Relaxed structures from a DFT study of Zn on Zr's site in ZrO2 (P21/c)

They can include metastable forms and reference structures, such as a clean host or a free molecule. Learned potentials proposed many of the starting structures, and made any amorphous part.

A periodic cell (O96ZnZr47, charge -2), relaxed in HSE06:
144
Lattice="-4.2653 -10.3944 -5.2491 4.2653 -10.3944 5.2491 -11.1837 5.1972 5.2491" pbc="T T T"
Zr -3.382 -10.197 -3.746
O -4.946 -9.068 -2.729
O -4.496 -11.715 -2.466
O -4.475 -6.545 -2.506
O -2.606 -14.685 -1.836
O -7.767 -9.498 -1.823
O -2.607 -9.501 -1.834
O -2.616 -4.327 -1.83
Zr -6.057 -10.615 -1.514
Zr -6.032 -5.408 -1.532
Zr -3.817 -13.211 -1.1
Zr -8.957 -8.01 -1.094
Zr -3.805 -8.026 -1.103
O -2.104 -17.285 -0.782
O -7.262 -12.098 -0.782
O -2.112 -12.091 -0.785
O -12.383 -6.907 -0.796
O -7.243 -6.898 -0.792
O -2.1 -6.912 -0.793
O -0.218 -19.535 -0.088
O -5.384 -14.319 -0.124
O -0.237 -14.329 -0.123
O -10.52 -9.133 -0.121
O -5.386 -9.128 -0.113
O -0.227 -9.129 -0.124
O -0.231 -3.953 -0.12
O -10.519 -3.938 -0.121
O -5.375 -3.925 -0.12
O -4.936 -11.658 0.139
O -10.062 -6.463 0.126
O -4.916 -6.457 0.116
O -3.051 -13.888 0.79
O -8.199 -8.684 0.799
O -3.061 -8.694 0.793
O -13.33 -3.522 0.784
O -8.198 -3.487 0.798
O -3.046 -3.496 0.8
Zr -1.327 -18.002 1.086
Zr -6.51 -12.785 1.104
Zr -1.338 -12.771 1.102
Zr -11.651 -7.579 1.095
Zr -6.489 -7.572 1.097
Zr -1.341 -7.582 1.101
Zr -11.654 -2.383 1.092
Zr -6.485 -2.374 1.096
Zr -1.328 -2.342 1.071
Zr -4.239 -15.376 1.528
Zr 0.897 -15.373 1.523
Zr -9.407 -10.175 1.534
Zr -4.26 -10.177 1.536
Zr 0.934 -10.174 1.548
Zr -9.403 -4.978 1.528
Zr -4.249 -4.967 1.516
Zr 0.902 -4.964 1.518
Zr -4.252 0.226 1.528
O -2.533 -16.483 1.835
O -7.695 -11.285 1.836
O -2.559 -11.299 1.84
O -12.821 -6.092 1.843
O -7.687 -6.082 1.823
O -2.545 -6.091 1.829
O -7.695 -0.883 1.824
O -2.554 -0.886 1.852
O -5.809 -14.256 2.504
O -0.668 -14.261 2.493
O -5.829 -9.057 2.506
O -0.729 -9.059 2.495
O -10.968 -9.048 2.506
O -10.968 -3.86 2.503
O -5.821 -3.861 2.501
O -0.666 -3.858 2.504
O -5.824 1.344 2.504
O -0.226 -11.728 2.745
O -5.363 -6.533 2.738
O -0.217 -6.531 2.743
O -10.514 -1.332 2.748
O -5.374 -1.332 2.75
O -5.351 -16.925 2.751
O -10.512 -11.696 2.76
O -5.373 -11.73 2.759
O -10.499 -6.524 2.751
O -8.62 -14.695 3.419
O -3.485 -14.695 3.422
O -8.645 -9.503 3.419
O -3.506 -9.508 3.422
O 1.585 -9.465 3.396
O -8.642 -4.306 3.417
O -3.495 -4.302 3.414
O -8.654 0.912 3.408
Zr -6.935 -15.814 3.72
Zr -12.086 -10.617 3.729
Zr -6.946 -10.624 3.739
Zr -1.779 -10.607 3.72
Zr -12.083 -5.418 3.726
Zr -6.933 -5.422 3.724
Zr -1.783 -5.414 3.718
Zr -12.079 -0.22 3.727
Zr -6.957 -0.205 3.719
Zr -9.882 -13.258 4.15
Zr 0.46 -8.029 4.138
Zr -9.895 2.444 4.143
Zr -4.69 -13.211 4.155
Zr 0.523 -13.177 4.162
Zr -9.839 -8.011 4.158
Zr -4.706 -8.016 4.156
Zr -9.842 -2.817 4.153
Zr -4.701 -2.825 4.161
O -8.122 -6.92 4.434
O -2.987 -6.904 4.448
O -8.136 -1.696 4.446
O -8.144 -12.105 4.46
O -2.986 -12.096 4.461
O 2.194 -12.122 4.476
O -6.259 -9.141 5.132
O -1.124 -9.128 5.13
O -6.273 -3.936 5.118
O -10.954 -11.661 5.372
O -5.808 -11.665 5.377
O -0.656 -11.649 5.374
O -10.967 -6.47 5.366
O -5.807 -6.458 5.351
O -0.673 -6.441 5.377
O -10.954 -1.27 5.371
O -5.808 -1.263 5.377
O -10.843 3.832 5.491
O -9.091 -8.699 6.041
O -3.937 -8.682 6.039
O -9.082 -3.474 6.029
O -3.94 -3.498 6.038
O -9.055 1.675 6.033
O 1.199 -8.675 6.055
Zr -2.23 -7.564 6.346
Zr -7.387 -7.535 6.387
Zr -7.369 -2.378 6.361
Zr -5.147 -10.159 6.785
Zr -5.182 -4.995 6.812
O -8.599 -6.098 7.012
O -8.581 -11.3 7.083
O -3.41 -6.078 7.077
O -8.581 -0.898 7.093
O -6.653 -3.792 7.724
O -6.734 -9.065 7.76
O -6.182 -6.548 7.952
Zn -7.943 -5.341 8.965

A periodic cell (O96ZnZr47, charge -2), relaxed in DD-r2SCAN (20.6% exact exchange):
144
Lattice="-4.2734 -10.3983 -5.2344 4.2734 -10.3983 5.2344 -11.1317 5.1992 5.2344" pbc="T T T"
Zr -3.387 -10.206 -3.737
O -4.949 -9.07 -2.715
O -4.483 -11.722 -2.468
O -4.462 -6.55 -2.506
O -2.622 -14.717 -1.809
O -7.767 -9.527 -1.797
O -2.622 -9.53 -1.808
O -2.631 -4.353 -1.803
Zr -6.042 -10.616 -1.51
Zr -6.017 -5.406 -1.528
Zr -3.81 -13.211 -1.098
Zr -8.935 -8.01 -1.092
Zr -3.799 -8.025 -1.1
O -2.081 -17.318 -0.801
O -7.225 -12.128 -0.8
O -2.089 -12.121 -0.804
O -12.332 -6.935 -0.814
O -7.207 -6.926 -0.811
O -2.077 -6.94 -0.813
O -0.224 -19.548 -0.085
O -5.374 -14.329 -0.118
O -0.241 -14.339 -0.117
O -10.495 -9.14 -0.115
O -5.376 -9.136 -0.107
O -0.232 -9.136 -0.118
O -0.235 -3.956 -0.114
O -10.495 -3.942 -0.116
O -5.365 -3.93 -0.115
O -4.911 -11.662 0.131
O -10.024 -6.463 0.118
O -4.893 -6.459 0.11
O -3.055 -13.871 0.808
O -8.188 -8.664 0.818
O -3.064 -8.674 0.812
O -13.306 -3.498 0.803
O -8.187 -3.466 0.816
O -3.049 -3.471 0.815
Zr -1.317 -18.017 1.082
Zr -6.484 -12.797 1.101
Zr -1.326 -12.782 1.098
Zr -11.61 -7.587 1.091
Zr -6.463 -7.58 1.094
Zr -1.329 -7.592 1.096
Zr -11.613 -2.39 1.087
Zr -6.459 -2.383 1.092
Zr -1.316 -2.345 1.064
Zr -4.22 -15.389 1.521
Zr 0.901 -15.386 1.518
Zr -9.374 -10.186 1.528
Zr -4.242 -10.187 1.531
Zr 0.941 -10.184 1.544
Zr -9.37 -4.986 1.523
Zr -4.229 -4.973 1.511
Zr 0.905 -4.973 1.513
Zr -4.234 0.22 1.523
O -2.499 -16.467 1.808
O -7.646 -11.267 1.809
O -2.526 -11.281 1.813
O -12.76 -6.071 1.816
O -7.638 -6.061 1.797
O -2.51 -6.07 1.801
O -7.646 -0.862 1.798
O -2.521 -0.865 1.826
O -5.788 -14.262 2.503
O -0.66 -14.264 2.492
O -10.933 -9.052 2.505
O -5.808 -9.06 2.506
O -0.72 -9.06 2.494
O -10.932 -3.861 2.501
O -5.8 -3.862 2.501
O -0.659 -3.857 2.5
O -5.803 1.345 2.502
O -5.317 -16.935 2.735
O -10.463 -11.708 2.744
O -5.338 -11.738 2.744
O -0.205 -11.735 2.729
O -10.45 -6.531 2.736
O -5.327 -6.538 2.724
O -0.196 -6.537 2.728
O -10.464 -1.336 2.732
O -5.338 -1.336 2.735
O -8.598 -14.724 3.429
O -3.477 -14.726 3.432
O -8.624 -9.533 3.431
O -3.497 -9.536 3.432
O 1.583 -9.5 3.409
O -8.621 -4.335 3.429
O -3.486 -4.328 3.422
O -8.629 0.887 3.417
Zr -6.898 -15.817 3.708
Zr -12.034 -10.617 3.718
Zr -6.909 -10.624 3.728
Zr -1.756 -10.607 3.709
Zr -12.031 -5.415 3.715
Zr -6.896 -5.421 3.714
Zr -1.759 -5.412 3.706
Zr -12.027 -0.216 3.716
Zr -6.918 -0.203 3.708
Zr -9.84 -13.26 4.138
Zr -4.661 -13.212 4.142
Zr 0.541 -13.175 4.147
Zr -9.794 -8.01 4.145
Zr -4.676 -8.015 4.143
Zr 0.478 -8.033 4.125
Zr -9.797 -2.814 4.141
Zr -4.672 -2.822 4.149
Zr -9.848 2.446 4.131
O -8.085 -12.134 4.426
O -2.941 -12.126 4.427
O 2.229 -12.144 4.435
O -8.06 -6.951 4.398
O -2.943 -6.93 4.414
O -8.075 -1.724 4.412
O -6.228 -9.147 5.124
O -1.106 -9.135 5.121
O -6.242 -3.942 5.112
O -10.905 -6.471 5.344
O -5.761 -6.46 5.331
O -10.893 -1.269 5.348
O -10.893 -11.665 5.351
O -5.761 -11.668 5.355
O -0.624 -11.653 5.351
O -0.64 -6.444 5.354
O -5.762 -1.264 5.355
O -10.784 3.839 5.463
O -9.058 -8.677 6.046
O -3.917 -8.664 6.04
O -3.922 -3.478 6.042
O -9.052 -3.449 6.033
O -9.02 1.696 6.036
O 1.203 -8.656 6.059
Zr -2.196 -7.573 6.327
Zr -7.321 -2.387 6.345
Zr -7.337 -7.545 6.369
Zr -5.104 -10.17 6.765
Zr -5.144 -5.003 6.795
O -8.509 -11.28 7.042
O -8.519 -6.07 6.966
O -3.358 -6.06 7.038
O -8.51 -0.876 7.052
O -6.688 -9.068 7.743
O -6.619 -3.801 7.714
O -6.132 -6.553 7.929
Zn -7.874 -5.34 8.931

A periodic cell (O96ZnZr47, charge -2), relaxed in r2SCAN:
144
Lattice="-4.2817 -10.4501 -5.2588 4.2817 -10.4501 5.2588 -11.1779 5.2251 5.2588" pbc="T T T"
Zr -3.396 -10.254 -3.756
O -4.965 -9.115 -2.73
O -4.492 -11.782 -2.479
O -4.472 -6.584 -2.516
O -2.629 -14.794 -1.813
O -7.792 -9.577 -1.802
O -2.629 -9.581 -1.812
O -2.638 -4.378 -1.808
Zr -6.06 -10.673 -1.515
Zr -6.034 -5.437 -1.532
Zr -3.824 -13.282 -1.105
Zr -8.967 -8.054 -1.099
Zr -3.812 -8.07 -1.108
O -2.087 -17.409 -0.81
O -7.25 -12.191 -0.809
O -2.095 -12.185 -0.813
O -12.375 -6.972 -0.822
O -7.231 -6.963 -0.819
O -2.083 -6.978 -0.821
O -0.229 -19.65 -0.09
O -5.396 -14.401 -0.12
O -0.246 -14.412 -0.119
O -10.536 -9.186 -0.117
O -5.398 -9.182 -0.109
O -0.236 -9.183 -0.12
O -10.536 -3.963 -0.117
O -0.239 -3.977 -0.116
O -5.387 -3.95 -0.116
O -4.925 -11.72 0.133
O -10.056 -6.495 0.119
O -4.906 -6.49 0.111
O -3.067 -13.937 0.816
O -8.217 -8.705 0.826
O -3.076 -8.714 0.82
O -13.356 -3.512 0.812
O -8.217 -3.481 0.824
O -3.061 -3.484 0.823
Zr -1.321 -18.102 1.09
Zr -6.507 -12.856 1.108
Zr -1.33 -12.842 1.106
Zr -11.65 -7.621 1.099
Zr -6.485 -7.614 1.101
Zr -1.333 -7.624 1.104
Zr -11.654 -2.397 1.095
Zr -6.481 -2.39 1.099
Zr -1.32 -2.352 1.071
Zr -4.239 -15.461 1.526
Zr 0.9 -15.458 1.523
Zr -9.411 -10.232 1.533
Zr -4.26 -10.233 1.535
Zr 0.939 -10.231 1.547
Zr -9.407 -5.006 1.528
Zr -4.248 -4.993 1.515
Zr 0.905 -4.993 1.519
Zr -4.253 0.225 1.528
O -2.511 -16.547 1.812
O -7.676 -11.32 1.813
O -2.536 -11.334 1.817
O -12.806 -6.098 1.819
O -7.668 -6.089 1.802
O -2.521 -6.097 1.805
O -7.676 -0.863 1.802
O -2.532 -0.866 1.83
O -5.816 -14.332 2.513
O -0.669 -14.334 2.503
O -10.978 -9.097 2.515
O -5.835 -9.104 2.516
O -0.727 -9.104 2.504
O -10.977 -3.88 2.512
O -5.828 -3.881 2.511
O -0.668 -3.875 2.511
O -5.83 1.353 2.513
O -5.336 -17.02 2.749
O -0.206 -11.794 2.743
O -5.346 -6.572 2.738
O -0.197 -6.57 2.742
O -10.501 -1.344 2.746
O -5.357 -1.344 2.749
O -10.5 -11.768 2.758
O -5.357 -11.797 2.757
O -10.487 -6.565 2.75
O -8.634 -14.8 3.449
O 1.585 -9.552 3.429
O -8.656 -4.359 3.449
O -3.502 -4.351 3.442
O -8.665 0.889 3.438
O -3.493 -14.802 3.453
O -8.658 -9.584 3.451
O -3.513 -9.586 3.452
Zr -6.926 -15.901 3.728
Zr -12.08 -10.676 3.737
Zr -6.937 -10.682 3.748
Zr -1.765 -10.665 3.729
Zr -6.924 -5.453 3.733
Zr -12.076 -5.447 3.734
Zr -1.768 -5.443 3.726
Zr -12.073 -0.222 3.736
Zr -6.946 -0.208 3.728
Zr 0.472 -8.078 4.142
Zr -9.891 2.455 4.147
Zr -9.881 -13.33 4.156
Zr -4.684 -13.283 4.16
Zr 0.538 -13.245 4.164
Zr -9.837 -8.055 4.162
Zr -4.699 -8.06 4.16
Zr -9.839 -2.832 4.157
Zr -4.695 -2.841 4.166
O -8.12 -12.197 4.443
O -2.957 -12.189 4.443
O -8.096 -6.987 4.416
O -2.959 -6.967 4.431
O -8.11 -1.736 4.428
O 2.233 -12.206 4.451
O -6.261 -9.194 5.147
O -1.12 -9.181 5.144
O -6.274 -3.962 5.135
O -10.935 -11.723 5.377
O -5.785 -11.725 5.381
O -0.63 -11.71 5.377
O -10.947 -6.503 5.371
O -5.785 -6.492 5.358
O -0.646 -6.475 5.38
O -10.935 -1.274 5.375
O -5.786 -1.269 5.381
O -10.827 3.859 5.488
O -9.098 -8.717 6.079
O -3.939 -8.704 6.072
O 1.2 -8.698 6.09
O -9.092 -3.464 6.066
O -3.943 -3.493 6.075
O -9.06 1.709 6.07
Zr -7.37 -7.578 6.4
Zr -2.21 -7.605 6.359
Zr -7.353 -2.394 6.376
Zr -5.133 -10.216 6.794
Zr -5.173 -5.024 6.823
O -8.558 -6.096 6.997
O -8.548 -11.332 7.07
O -3.38 -6.088 7.067
O -8.549 -0.877 7.08
O -6.658 -3.821 7.75
O -6.725 -9.111 7.779
O -6.162 -6.584 7.968
Zn -7.914 -5.368 8.977
